Relaxed structures from a DFT study of the aqueous equilibrium [Ti(OH)4(H2O)2] + CH2O2 ⇌ [TiO(CHO2)(OH)(H2O)3] + H2O; ligand, in any protonation state: formate

They can include metastable forms and fragments. Learned potentials proposed many of the starting structures.

A dissolved species (1 C, 8 H, 7 O and 1 Ti atoms, singlet), relaxed in B3LYP-D4 in a continuum of water:
17
pbc="F F F"
Ti -0.18 -0.545 0.75
O -1.692 -0.662 -0.59
C -2.332 0.11 -1.386
O -2.159 1.336 -1.496
H -3.097 -0.392 -2.014
O -0.285 1.614 0.333
O 1.222 -0.297 -1.287
O -1.017 -0.554 2.169
O 0.439 -2.297 0.528
O 1.678 0.086 1.645
H 0.244 -2.957 1.21
H 1.63 0.818 2.282
H 0.535 2.038 0.035
H 1.976 -0.906 -1.317
H 2.399 0.307 1.032
H 1.592 0.576 -1.491
H -0.955 1.726 -0.403

A dissolved species (1 C, 6 H, 6 O and 1 Ti atoms, singlet), relaxed in B3LYP-D4 in a continuum of water:
14
pbc="F F F"
Ti 0.422 0.5 0.52
O -0.802 0.186 -1.078
C -0.808 -0.54 -2.135
O 0.079 -1.35 -2.452
H -1.691 -0.409 -2.795
O -1.385 1.363 1.266
O 1.6 -0.998 -0.37
O 1.335 1.837 0.244
O 0.765 -0.182 2.213
H -1.684 1.107 2.155
H -2.165 1.336 0.687
H 1.16 -1.296 -1.227
H 1.764 -1.79 0.168
H 1.409 0.237 2.804

A dissolved species (1 C, 6 H, 6 O and 1 Ti atoms, singlet), relaxed in B3LYP-D4 in a continuum of water:
14
pbc="F F F"
Ti 0.887 0.248 0.466
O -1.407 0.197 0.364
C -2.185 -0.34 -0.43
O -1.815 -1.034 -1.462
H -3.278 -0.256 -0.303
O 0.657 -0.772 -1.117
O 0.574 2.054 0.323
O 2.702 0.26 0.503
O 0.579 -0.593 2.06
H -0.303 -0.662 2.459
H 3.293 0.689 -0.135
H -0.779 -1.04 -1.483
H -0.335 2.391 0.357
H 1.41 -1.142 -1.601

A dissolved species (1 C, 4 H, 5 O and 1 Ti atoms, singlet), relaxed in B3LYP-D4 in a continuum of water:
11
pbc="F F F"
Ti -0.019 -0.584 0.554
O 0.819 0.07 -1.035
C 0.711 1.19 -1.705
O -0.008 2.127 -1.392
H 1.35 1.217 -2.611
O -1.776 -0.696 0.238
O 0.381 0.536 1.901
O 0.714 -2.189 0.929
H 0.319 -3.044 0.686
H -2.476 -0.045 0.411
H -0.012 1.418 2.023

A dissolved species with 12 outer waters (1 C, 32 H, 19 O and 1 Ti atoms, singlet), relaxed in B3LYP-D4 in a continuum of water:
53
pbc="F F F"
Ti -1.366 -0.237 -0.846
O -2.977 0.017 -2.054
C -3.558 0.947 -2.714
O -3.197 2.136 -2.758
H -4.456 0.629 -3.283
O -1.064 1.959 -1.209
O -0.185 -0.181 -3.041
O -2.138 -0.153 0.627
O -1.169 -2.07 -1.133
O 0.528 0.022 -0.026
H -1.515 -2.713 -0.468
H 0.585 0.638 0.775
H -0.214 2.142 -1.682
H 0.377 -0.979 -3.11
H 1.346 0.206 -0.563
H 0.418 0.59 -3.087
H -1.804 2.226 -1.825
O 0.954 -2.695 -2.619
H 0.144 -2.626 -2.041
H 0.821 -3.47 -3.184
O 1.305 2.099 -2.561
H 2.037 1.623 -2.103
H 1.708 2.798 -3.097
O -3.014 1.881 2.291
H -2.757 1.114 1.73
H -2.394 2.577 1.997
O 2.941 0.474 -1.102
H 3.263 0.82 -0.233
H 3.143 -0.495 -1.114
O -0.965 3.457 1.105
H -1.024 3.025 0.22
H -0.793 4.396 0.938
O -0.298 0.285 4.173
H 0.354 -0.038 4.811
H -0.638 -0.524 3.719
O -1.162 -1.832 2.586
H -1.521 -1.202 1.913
H -0.255 -2.032 2.263
O -2.175 -3.777 0.814
H -1.873 -3.229 1.574
H -1.68 -4.607 0.892
O 3.473 1.575 1.353
H 2.549 1.605 1.697
H 3.963 1.033 1.989
O 3.137 -2.273 -1.001
H 2.734 -2.397 -0.12
H 2.401 -2.494 -1.621
O 0.796 1.592 2.042
H 0.418 1.159 2.85
H 0.218 2.364 1.833
O 1.424 -2.174 1.433
H 2.032 -1.784 2.08
H 1.126 -1.412 0.885

A dissolved species with 12 outer waters (1 C, 32 H, 19 O and 1 Ti atoms, singlet), relaxed in B3LYP-D4 in a continuum of water:
53
pbc="F F F"
Ti -1.108 -0.742 -0.964
O -2.85 -0.9 -1.962
C -3.587 -0.203 -2.75
O -3.389 0.98 -3.066
H -4.467 -0.742 -3.159
O -1.369 1.356 -1.365
O -0.227 -0.567 -3.339
O -1.662 -0.752 0.616
O -0.598 -2.534 -1.187
O 0.847 -0.119 -0.534
H -0.715 -3.096 -0.392
H 0.918 0.611 0.158
H -0.633 2.021 -1.424
H 0.108 -1.459 -3.581
H 1.355 0.226 -1.317
H 0.562 0.011 -3.321
H -2.028 1.497 -2.088
O 1.09 1.821 1.237
H 1.866 1.511 1.761
H 0.311 1.639 1.815
O 2.72 -1.666 0.948
H 2.983 -0.922 1.534
H 2.061 -1.259 0.347
O 2.992 0.495 2.721
H 2.323 0.13 3.361
H 3.731 0.825 3.254
O 0.257 5.751 -1.475
H 1.006 6.303 -1.199
H -0.482 6.051 -0.922
O -0.988 0.802 2.708
H -1.317 0.223 1.971
H -1.772 1.228 3.085
O 0.961 -0.588 4.152
H 0.983 -1.485 3.748
H 0.212 -0.128 3.71
O 1.914 1.11 -2.671
H 1.624 1.973 -2.286
H 2.866 1.179 -2.836
O 0.444 -3.273 -3.535
H 0.108 -3.154 -2.607
H 1.389 -3.466 -3.441
O -1.238 -3.423 1.484
H -1.512 -2.49 1.36
H -0.376 -3.351 1.955
O 0.714 3.056 -1.24
H 0.567 4.031 -1.287
H 0.931 2.837 -0.308
O -4.353 -0.489 1.246
H -4.448 -0.917 2.109
H -3.4 -0.596 1.022
O 1.195 -3.002 2.75
H 1.795 -2.602 2.064
H 1.688 -3.741 3.136

A dissolved species (8 H, 6 O and 1 Ti atoms, singlet), relaxed in B3LYP-D4 in a continuum of water:
15
pbc="F F F"
Ti 0.517 -0.15 0.528
O -0.371 -1.772 0.74
O -1.737 0.61 0.368
O 0.813 1.533 -0.223
O 0.534 0.341 2.32
O 2.226 -0.847 0.319
O 0.062 -0.652 -1.761
H 2.963 -0.241 0.143
H -1.159 -2.084 0.272
H -0.164 0.116 -2.308
H 0.929 1.19 2.571
H -0.651 -1.292 -1.91
H -2.387 -0.062 0.107
H 0.3 1.962 -0.922
H -1.874 1.349 -0.245

A dissolved species (6 H, 5 O and 1 Ti atoms, singlet), relaxed in B3LYP-D4 in a continuum of water:
12
pbc="F F F"
Ti 0.325 -0.402 0.04
O -0.187 -0.707 -1.713
O -1.053 1.423 -0.263
O -0.948 -0.671 1.361
O 1.626 0.854 0.389
O 1.362 -1.885 0.285
H -0.901 -0.192 -2.117
H -0.731 2.086 -0.895
H -1.236 1.916 0.554
H -0.842 -1.422 1.964
H 1.507 1.804 0.235
H 1.078 -2.804 0.16

A dissolved species (8 H, 6 O and 1 Ti atoms, singlet), relaxed in B3LYP-D4 in a continuum of water:
15
pbc="F F F"
Ti 0.692 -0.484 -0.183
O 1.757 -0.484 -1.459
O 0.538 1.761 0.02
O -1.029 0.017 -1.534
O 0.062 -2.269 -0.077
O 1.783 -0.367 1.363
O -1.149 -0.203 1.401
H 0.692 2.085 0.922
H -0.275 2.198 -0.281
H -0.843 0.653 -2.244
H -1.845 0.327 -1.109
H 0.323 -2.881 -0.781
H 2.733 -0.233 1.238
H -1.898 -0.801 1.252
H -1.541 0.682 1.472

A dissolved species (8 H, 6 O and 1 Ti atoms, singlet), relaxed in B3LYP-D4 in a continuum of water:
15
pbc="F F F"
Ti -0.885 -0.184 -0.036
O -0.164 1.599 1.122
O 1.4 -0.796 0.607
O -1.403 -0.88 1.655
O -0.658 -1.754 -1.075
O 0.351 0.989 -1.489
O -2.303 0.485 -0.588
H 2.026 -0.076 0.784
H 0.147 1.418 2.024
H -0.087 1.133 -2.344
H 1.22 0.612 -1.7
H 0.527 2.135 0.702
H 1.853 -1.377 -0.024
H -0.71 -1.369 2.125
H -1.314 -1.936 -1.763

A dissolved species (8 H, 6 O and 1 Ti atoms, singlet), relaxed in B3LYP-D4 in a continuum of water:
15
pbc="F F F"
Ti -0.342 0.281 -0.828
O 1.108 -0.204 -1.947
O -1.702 0.076 -1.763
O -0.407 -1.817 -0.081
O -1.407 0.492 1.149
O -0.198 2.177 -0.769
O 1.493 0.293 0.801
H 0.589 2.507 -0.309
H -1.234 1.332 1.605
H -1.268 -2.145 0.226
H -1.285 -0.202 1.817
H 0.228 -2.048 0.617
H 1.284 0.093 1.727
H 0.901 -0.553 -2.826
H 2.241 -0.284 0.579

A dissolved species with 12 outer waters (30 H, 17 O and 1 Ti atoms, singlet), relaxed in B3LYP-D4 in a continuum of water:
48
pbc="F F F"
Ti 0.39 -1.189 -0.376
O -0.023 -1.853 -2.006
O -0.925 0.622 -1.068
O -0.977 -1.291 0.904
O 1.662 0.188 -0.208
O 1.444 -2.525 0.254
H -0.946 -1.87 -2.388
H -0.756 1.464 -0.582
H -1.873 0.398 -0.931
H -0.807 -1.85 1.706
H 1.692 0.933 -0.858
H 2.081 -2.438 1.013
O -0.452 1.472 -3.628
H -0.861 2.35 -3.679
H -0.683 1.14 -2.724
O -3.261 -0.718 -0.486
H -2.614 -1.075 0.169
H -4.041 -0.446 0.018
O 3.252 -2.165 2.252
H 3.73 -1.467 1.744
H 2.719 -1.662 2.908
O 1.556 -0.677 3.869
H 1.771 -0.404 4.774
H 1.416 0.157 3.353
O 1.031 1.467 2.21
H 0.059 1.309 2.296
H 1.286 1.001 1.379
O -0.363 -2.563 3.238
H 0.286 -1.893 3.559
H -1.102 -2.518 3.863
O 4.224 -0.187 0.582
H 3.296 -0.013 0.273
H 4.499 0.63 1.025
O -2.23 -0.137 -5.019
H -1.586 0.479 -4.593
H -2.993 0.414 -5.248
O -1.673 0.91 2.343
H -2.146 1.544 1.784
H -1.508 0.129 1.758
O -2.547 -1.907 -2.931
H -2.544 -1.247 -3.666
H -2.968 -1.464 -2.166
O -0.138 3.04 0.046
H 0.293 2.826 0.897
H -0.713 3.8 0.221
O 1.744 2.372 -1.914
H 1.12 2.823 -1.307
H 1.177 2.091 -2.659

A dissolved species with 12 outer waters (30 H, 17 O and 1 Ti atoms, singlet), relaxed in B3LYP-D4 in a continuum of water:
48
pbc="F F F"
Ti 0.074 0.11 -0.126
O -0.389 -0.071 -1.897
O -1.464 1.704 -0.19
O -1.02 -0.532 1.23
O 1.253 1.44 0.408
O 1.297 -1.272 -0.134
H -1.167 0.279 -2.39
H -1.42 2.3 -0.979
H -1.538 2.284 0.605
H -0.915 -1.473 1.531
H 1.026 2.403 0.398
H 1.935 -1.436 0.605
O 3.002 -1.604 1.993
H 3.919 -1.855 1.803
H 3.03 -0.649 2.275
O 2.769 1.005 2.594
H 3.578 1.531 2.503
H 2.227 1.221 1.787
O -1.494 -1.208 -5.297
H -2.115 -1.949 -5.36
H -0.732 -1.553 -4.763
O 1.445 -3.163 3.606
H 1.852 -4.038 3.69
H 2.079 -2.633 3.062
O -0.797 -3.109 2.057
H -0.004 -3.18 2.648
H -1.553 -3.336 2.618
O 0.658 -1.79 -3.71
H 0.36 -1.112 -3.053
H 0.762 -2.587 -3.147
O -1.353 3.109 -2.516
H -1.978 3.844 -2.603
H -1.732 2.382 -3.058
O 0.683 4.125 0.611
H -0.105 3.965 1.179
H 0.325 4.478 -0.217
O 0.887 -3.587 -1.541
H 1.053 -2.777 -0.994
H 1.697 -4.112 -1.457
O -1.457 3.231 2.096
H -2.253 3.678 2.42
H -1.282 2.474 2.718
O -0.873 0.99 3.477
H -1.563 0.688 4.085
H -0.941 0.391 2.687
O -2.367 0.763 -3.619
H -3.277 0.566 -3.352
H -2.123 0.067 -4.284

A dissolved species with 12 outer waters (28 H, 16 O and 1 Ti atoms, singlet), relaxed in B3LYP-D4 in a continuum of water:
45
pbc="F F F"
Ti 0.757 -0.989 0.153
O 1.015 0.436 -0.997
O 2.131 -1.103 1.349
O -0.788 -0.683 1.049
O 0.677 -2.464 -0.893
H 0.906 1.359 -0.626
H 3.048 -1.233 0.985
H -1.637 -0.495 0.543
H -0.073 -2.573 -1.555
O -1.344 -2.524 -2.627
H -2.144 -2.685 -2.072
H -1.351 -1.552 -2.775
O 0.665 2.854 0.116
H 0.261 2.539 0.966
H -0.033 3.363 -0.324
O 3.624 0.311 -1.932
H 2.684 0.412 -1.645
H 3.993 1.207 -1.909
O -0.333 1.708 2.389
H 0.494 1.481 2.881
H -0.581 0.856 1.96
O 4.456 -1.412 0
H 4.283 -0.732 -0.702
H 5.347 -1.239 0.337
O -1.248 0.277 -2.609
H -1.272 0.9 -3.351
H -0.386 0.423 -2.152
O -2.919 -0.091 -0.42
H -3.365 0.71 -0.043
H -2.449 0.192 -1.237
O -3.521 -2.718 -0.906
H -4.383 -2.83 -1.334
H -3.464 -1.758 -0.686
O 2.036 0.739 3.421
H 2.137 0.077 2.694
H 2.785 1.344 3.312
O -4.123 2.055 0.744
H -3.645 2.313 1.573
H -4.106 2.847 0.186
O -2.795 2.66 3.07
H -2.742 3.613 3.24
H -1.86 2.372 2.923
O 3.21 -3.676 -1.187
H 3.754 -2.975 -0.775
H 2.298 -3.317 -1.134

A dissolved species with 12 outer waters (28 H, 16 O and 1 Ti atoms, singlet), relaxed in B3LYP-D4 in a continuum of water:
45
pbc="F F F"
Ti -1.02 0.225 -0.408
O -0.105 1.754 -0.891
O 0.171 -0.967 0.291
O -2.281 0.585 0.834
O -1.713 -0.483 -1.926
H 0.051 2.485 -0.227
H 0.897 -1.263 -0.336
H -3.269 0.598 0.66
H -1.189 -1.164 -2.44
O -0.115 -2.237 -3.178
H 0.698 -2.13 -2.626
H -0.382 -3.162 -3.062
O -1.276 2.315 2.792
H -1.691 1.687 2.16
H -0.681 1.759 3.35
O -4.435 -0.344 -2.29
H -3.455 -0.447 -2.22
H -4.772 -1.238 -2.452
O 0.461 0.792 4.31
H 0.05 0.452 5.119
H 0.695 -0.012 3.785
O 2.302 1.085 -2.094
H 1.449 1.372 -1.689
H 2.219 1.31 -3.033
O 3.832 -1.642 2.181
H 2.876 -1.577 2.426
H 4.245 -2.139 2.903
O 4.179 -2.678 -0.324
H 4.139 -3.645 -0.273
H 4.069 -2.364 0.609
O 1.141 -1.378 2.753
H 0.731 -1.241 1.856
H 0.761 -2.205 3.086
O 2 -1.585 -1.548
H 2.813 -2.001 -1.166
H 2.235 -0.656 -1.797
O -4.875 0.609 0.232
H -5.386 -0.031 0.752
H -4.822 0.222 -0.679
O 0.215 3.658 0.97
H 1.13 3.715 1.283
H -0.287 3.214 1.707
O -0.753 2.733 -3.411
H -0.52 2.415 -2.509
H -0.331 3.602 -3.478

A dissolved species with 12 outer waters (32 H, 18 O and 1 Ti atoms, singlet), relaxed in B3LYP-D4 in a continuum of water:
51
pbc="F F F"
Ti 0.834 -0.989 0.364
O 0.179 -2.615 1.047
O -1.544 -0.337 0.476
O 0.918 0.576 -0.764
O 1.095 -0.121 1.924
O 2.569 -1.591 0.003
O 0.054 -1.871 -1.607
H 3.181 -0.921 -0.358
H -0.276 -3.277 0.493
H -0.379 -1.215 -2.196
H 0.735 0.739 2.27
H -0.572 -2.624 -1.496
H -2.181 -1.081 0.393
H 0.454 0.585 -1.624
H -1.853 0.369 -0.138
O -2.12 0.361 3.058
H -1.975 0.176 2.096
H -3.052 0.618 3.133
O 3.894 3.549 -0.119
H 3.824 2.642 -0.51
H 4.692 3.936 -0.51
O -0.886 0.32 -2.956
H -1.502 0.917 -2.471
H -0.807 0.666 -3.856
O 1.567 4.91 -0.56
H 1.513 5.135 -1.501
H 2.441 4.454 -0.454
O -1.75 -2.514 3.017
H -0.978 -2.53 2.398
H -1.87 -1.566 3.228
O -2.253 1.804 -1.129
H -1.593 2.402 -0.692
H -3.117 2.237 -1.06
O -0.144 2.883 0.161
H 0.425 3.638 -0.125
H 0.331 2.063 -0.142
O 3.539 1.021 -1.117
H 3.759 0.952 -2.058
H 2.548 0.925 -1.069
O 2.691 -4.004 -1.301
H 2.651 -3.129 -0.842
H 1.875 -4.034 -1.821
O -0.014 2.185 2.817
H -0.121 2.551 1.905
H -0.856 1.717 3.006
O -3.236 -2.535 0.714
H -4.199 -2.482 0.8
H -2.873 -2.618 1.632
O -1.518 -3.936 -0.839
H -2.303 -3.573 -0.363
H -1.794 -4.766 -1.255

A dissolved species with 12 outer waters (32 H, 18 O and 1 Ti atoms, singlet), relaxed in B3LYP-D4 in a continuum of water:
51
pbc="F F F"
Ti 0.004 -0.488 0.575
O -0.764 -2.102 1.139
O -2.232 0.269 0.771
O 0.212 1.1 -0.558
O 0.263 0.398 2.144
O 1.656 -1.195 0.215
O -0.856 -1.292 -1.541
H 2.443 -0.669 -0.093
H -1.538 -2.136 1.751
H -0.381 -0.879 -2.304
H 0.86 1.193 2.274
H -0.719 -2.264 -1.578
H -2.82 -0.108 0.075
H 0.247 0.965 -1.525
H -2.231 1.238 0.619
O 0.551 0.219 -3.273
H 0.248 0.423 -4.169
H 1.419 -0.25 -3.368
O -0.612 -3.948 -0.828
H -1.421 -4.473 -0.92
H -0.724 -3.411 0.001
O 3.78 0.11 -0.839
H 3.567 -0.203 -1.744
H 3.433 1.029 -0.772
O -0.407 4.315 2.286
H -1.006 4.242 3.045
H -0.873 3.851 1.546
O 1.754 2.596 2.452
H 2.128 2.659 1.543
H 1.021 3.258 2.459
O -1.489 0.009 4.187
H -2.047 0.799 4.244
H -0.846 0.201 3.457
O -2.774 -2.128 3.037
H -2.399 -1.338 3.5
H -3.61 -1.819 2.655
O -1.541 2.921 0.223
H -0.833 2.333 -0.173
H -1.933 3.409 -0.516
O 2.073 -3.24 -1.533
H 1.203 -3.681 -1.575
H 1.933 -2.561 -0.827
O 2.861 -1.195 -3.165
H 3.376 -1.47 -3.938
H 2.578 -2.029 -2.708
O -3.548 -0.955 -1.312
H -3.913 -0.343 -1.969
H -2.61 -1.1 -1.584
O 2.474 2.466 -0.233
H 2.446 3.268 -0.775
H 1.597 2.005 -0.378

A dissolved species with 12 outer waters (32 H, 18 O and 1 Ti atoms, singlet), relaxed in B3LYP-D4 in a continuum of water:
51
pbc="F F F"
Ti -0.325 -0.67 -1.462
O -0.802 0.356 -2.911
O -1.517 1.056 -0.082
O -2.021 -1.536 -1.276
O 1.173 0.382 -0.877
O 0.573 -1.993 -2.31
H -1.492 1.049 -2.843
H -1.046 1.796 0.366
H -2.233 0.755 0.521
H -2.233 -2.066 -0.491
H 1.391 0.428 0.081
H 1.533 -2.225 -2.19
O -0.023 -1.537 0.619
H 0.439 -0.902 1.223
H -0.852 -1.828 1.08
O -2.417 -2.285 1.565
H -2.566 -2.774 2.389
H -2.989 -1.481 1.604
O 3.16 -2.672 -1.837
H 2.944 -2.927 -0.912
H 3.502 -1.748 -1.774
O 2.208 -3.206 0.726
H 1.336 -2.747 0.685
H 2.024 -4.107 1.031
O -4.377 -0.218 -1.456
H -3.521 -0.726 -1.486
H -4.126 0.659 -1.804
O 3.814 -1.403 2.06
H 4.05 -1.717 2.945
H 3.306 -2.143 1.65
O -0.187 3.297 0.837
H 0.329 3.336 -0.013
H -0.749 4.086 0.845
O -3.766 0.048 1.195
H -4.177 -0.011 0.294
H -4.388 0.539 1.752
O 1.34 2.657 3.012
H 0.766 2.984 2.277
H 0.779 2.682 3.802
O 1.199 2.996 -1.464
H 1.189 2.007 -1.333
H 0.641 3.151 -2.241
O -2.876 2.115 -2.185
H -2.915 3.082 -2.237
H -2.415 1.902 -1.336
O 1.59 0.199 1.844
H 1.544 1.037 2.363
H 2.44 -0.256 2.051
O 3.701 0.028 -1.774
H 4.268 0.355 -1.06
H 2.772 0.198 -1.464

A dissolved species with 12 outer waters (32 H, 18 O and 1 Ti atoms, singlet), relaxed in B3LYP-D4 in a continuum of water:
51
pbc="F F F"
Ti -0.265 -0.363 -0.901
O -0.866 0.101 -2.581
O -1.579 1.169 0.076
O -1.761 -1.477 -0.389
O 1.055 0.97 -0.733
O 0.868 -1.779 -1.257
H -1.716 -0.313 -2.86
H -1.094 1.972 0.39
H -2.124 0.832 0.817
H -1.634 -2.414 -0.105
H 1.992 0.804 -0.487
H 1.025 -2.466 -0.568
O 0.305 -0.804 1.497
H 1.042 -0.241 1.871
H -0.469 -0.659 2.062
O -3.318 -1.291 -2.627
H -2.87 -1.49 -1.766
H -3.301 -2.126 -3.118
O -0.495 4.753 -1.604
H 0.223 5.303 -1.953
H -0.608 4.027 -2.267
O -1.547 -4.039 0.694
H -0.58 -4.002 0.852
H -1.943 -3.741 1.546
O 2.409 0.558 2.403
H 2.957 0.54 1.59
H 2.192 1.51 2.551
O 1.125 -3.349 1.015
H 1.943 -3.651 1.436
H 0.911 -2.468 1.409
O 0.195 3.156 0.515
H -0.011 3.83 -0.178
H 0.657 2.422 0.022
O -0.891 2.716 -3.402
H -0.273 2.758 -4.146
H -0.852 1.777 -3.09
O 3.505 -1.532 -1.893
H 2.526 -1.611 -1.767
H 3.62 -1.222 -2.804
O 3.73 0.462 -0.066
H 3.783 -0.262 -0.743
H 4.342 1.152 -0.364
O 1.664 3.196 2.791
H 2.404 3.817 2.718
H 1.139 3.319 1.96
O -3.098 -0.561 1.692
H -4.043 -0.448 1.508
H -2.704 -0.967 0.864
O -2.689 -2.965 3.02
H -2.854 -2.063 2.657
H -2.025 -2.838 3.716

A dissolved species with 12 outer waters (1 C, 26 H and 14 O atoms, singlet), relaxed in B3LYP-D4 in a continuum of water:
41
pbc="F F F"
O -2.022 -1.72 2.554
C -1.847 -2.484 1.609
O -1.055 -2.267 0.6
H -2.371 -3.455 1.543
H -0.537 -1.362 0.625
O -0.573 2.246 1.387
H -0.996 1.85 2.194
H -1.248 2.797 0.965
O 2.845 0.129 1.262
H 2.69 1.077 1.488
H 3.222 0.171 0.351
O 2.172 2.825 1.564
H 2.449 3.052 0.651
H 1.198 2.715 1.512
O -3.732 -2.463 4.646
H -3.158 -2.211 3.89
H -4.621 -2.188 4.378
O -0.473 0.419 -4.162
H -0.966 1.21 -3.896
H -1.132 -0.319 -4.128
O 1.154 -0.622 -2.185
H 0.618 -0.156 -2.871
H 0.764 -0.356 -1.32
O -1.495 0.857 3.504
H -1.647 -0.037 3.128
H -2.335 1.1 3.922
O -2.085 -1.81 -3.974
H -2.944 -1.647 -3.555
H -1.551 -2.287 -3.29
O 3.608 0.461 -1.417
H 2.78 0.089 -1.801
H 3.456 1.429 -1.396
O -0.365 -2.973 -2.168
H -0.722 -2.943 -1.262
H 0.265 -2.213 -2.194
O 0.291 -0.142 0.397
H 1.207 -0.142 0.789
H -0.099 0.729 0.658
O 3.061 3.231 -1.098
H 3.811 3.838 -1.201
H 2.382 3.574 -1.7

A dissolved species (1 C, 8 H, 7 O and 1 Ti atoms, singlet), relaxed in B3LYP-D4 in a continuum of water:
17
pbc="F F F"
Ti -0.16 -0.591 0.784
O 0.97 1.031 0.217
C 0.922 2.009 -0.604
O -0.027 2.269 -1.366
H 1.82 2.663 -0.612
O -1.653 0.421 -0.467
O 0.43 -1.273 -1.318
O -0.695 0.301 2.298
O 1.345 -1.489 1.349
O -1.35 -1.969 0.809
H -1.203 1.161 -0.968
H -2.112 -0.132 -1.118
H 0.299 -0.606 -2.012
H 1.37 -1.513 -1.369
H -0.132 0.982 2.699
H 2.173 -1.02 1.536
H -1.997 -2.245 0.142

A dissolved species (1 C, 6 H, 6 O and 1 Ti atoms, singlet), relaxed in B3LYP-D4 in a continuum of water:
14
pbc="F F F"
Ti 0.402 0.05 0.236
O 0.137 -0.53 -1.64
C -0.884 -0.648 -2.424
O -2.051 -0.383 -2.119
H -0.639 -1.02 -3.44
O 1.078 -1.531 0.827
O -1.37 0.437 0.388
O 0.407 0.869 2.267
O 1.705 1.266 -0.136
H -1.885 0.203 -0.424
H -0.233 0.476 2.884
H 1.262 0.86 2.728
H 1.543 2.208 -0.307
H 0.528 -2.258 1.161

A dissolved species (1 C, 4 H, 5 O and 1 Ti atoms, singlet), relaxed in B3LYP-D4 in a continuum of water:
11
pbc="F F F"
Ti 0.086 -0.301 0.739
O 0.249 -0.627 -1.138
C -0.101 0.058 -2.198
O -0.674 1.137 -2.177
H 0.174 -0.442 -3.149
O 0.665 -1.777 1.6
O 1.066 1.142 1.132
O -1.657 -0.085 1.122
H 0.802 2.075 1.204
H -2.171 0.712 0.904
H 1.561 -1.892 1.96

A dissolved species with 12 outer waters (1 C, 32 H, 19 O and 1 Ti atoms, singlet), relaxed in B3LYP-D4 in a continuum of water:
53
pbc="F F F"
Ti 0.436 0.759 0.792
O 0.282 2.797 0.164
C -0.524 3.545 -0.458
O -1.613 3.181 -0.972
H -0.232 4.613 -0.546
O -1.591 0.634 -0.221
O 1.154 0.668 -1.225
O -0.428 1.205 2.299
O 2.174 0.943 1.365
O 0.311 -1.103 0.826
H -1.783 1.547 -0.565
H -1.631 0.029 -1.004
H 0.577 0.959 -1.977
H 1.693 -0.108 -1.537
H -1.334 1.581 2.484
H 2.888 0.4 0.927
H -0.317 -1.498 1.482
O 2.416 -0.354 3.795
H 2.285 0.191 2.981
H 1.519 -0.529 4.118
O 3.408 -1.432 -4.595
H 2.785 -0.948 -5.159
H 3.472 -2.31 -5.004
O 3.544 -2.468 2.422
H 2.849 -3.103 2.193
H 3.093 -1.786 2.977
O 2.579 -1.477 -1.968
H 2.854 -1.499 -2.915
H 1.824 -2.101 -1.869
O -3.411 -0.387 1.553
H -4.226 -0.682 1.119
H -2.83 -0.034 0.834
O -1.533 -2.112 2.59
H -2.303 -1.591 2.26
H -1.751 -3.036 2.398
O -0.539 1.407 -3.227
H -1.04 0.57 -3.116
H -1.053 2.066 -2.726
O -1.659 -1.006 -2.402
H -2.5 -1.439 -2.612
H -1.04 -1.722 -2.108
O -3.686 3.875 0.818
H -4.562 3.665 0.46
H -3.061 3.68 0.089
O 0.202 -2.66 -1.322
H 0.014 -3.575 -1.067
H 0.24 -2.133 -0.471
O 4.023 -0.73 0.293
H 3.892 -1.427 0.977
H 3.578 -1.069 -0.515
O -2.928 2.063 2.788
H -3.308 1.217 2.465
H -3.206 2.726 2.112

A dissolved species with 12 outer waters (1 C, 32 H, 19 O and 1 Ti atoms, singlet), relaxed in B3LYP-D4 in a continuum of water:
53
pbc="F F F"
Ti 0.366 -0.309 0.061
O 0.965 1.651 -0.242
C 0.6 2.691 -0.875
O -0.474 2.823 -1.501
H 1.311 3.542 -0.847
O -1.498 0.558 -0.623
O 0.748 -0.462 -2.084
O 0.015 -0.016 1.819
O 2.116 -0.873 0.225
O -0.548 -1.958 -0.091
H -1.339 1.404 -1.117
H -2.087 -0.037 -1.141
H 0.017 -0.536 -2.761
H 1.427 -1.137 -2.305
H 0.652 0.194 2.566
H 2.498 -1.476 -0.452
H -0.931 -2.268 0.767
O -2.476 1.178 2.03
H -1.593 0.759 2.15
H -2.508 1.258 1.06
O -3.941 -1.145 2.358
H -3.5 -0.268 2.235
H -4.384 -1.32 1.514
O 3.976 1.11 0.621
H 3.324 0.378 0.481
H 4.764 0.678 0.984
O 2.625 -2.453 -1.988
H 3.361 -2.803 -2.51
H 1.987 -3.197 -1.841
O -1.464 -2.408 2.491
H -0.923 -1.6 2.585
H -2.387 -2.062 2.459
O 0.08 3.56 2.34
H 1.006 3.238 2.318
H -0.454 2.786 2.107
O 0.592 -4.101 -1.31
H 0.129 -3.339 -0.873
H 0.017 -4.356 -2.047
O 1.642 0.593 3.809
H 2.126 1.366 3.423
H 2.317 -0.089 3.944
O -2.664 -1.638 -1.762
H -1.955 -1.966 -1.153
H -3.501 -2.003 -1.437
O -1.214 -0.591 -3.888
H -1.41 0.373 -3.974
H -1.907 -0.953 -3.299
O 2.758 2.678 2.468
H 3.252 2.166 1.773
H 3.408 3.262 2.887
O -1.462 2.15 -4.06
H -2.356 2.525 -4.096
H -1.102 2.444 -3.198
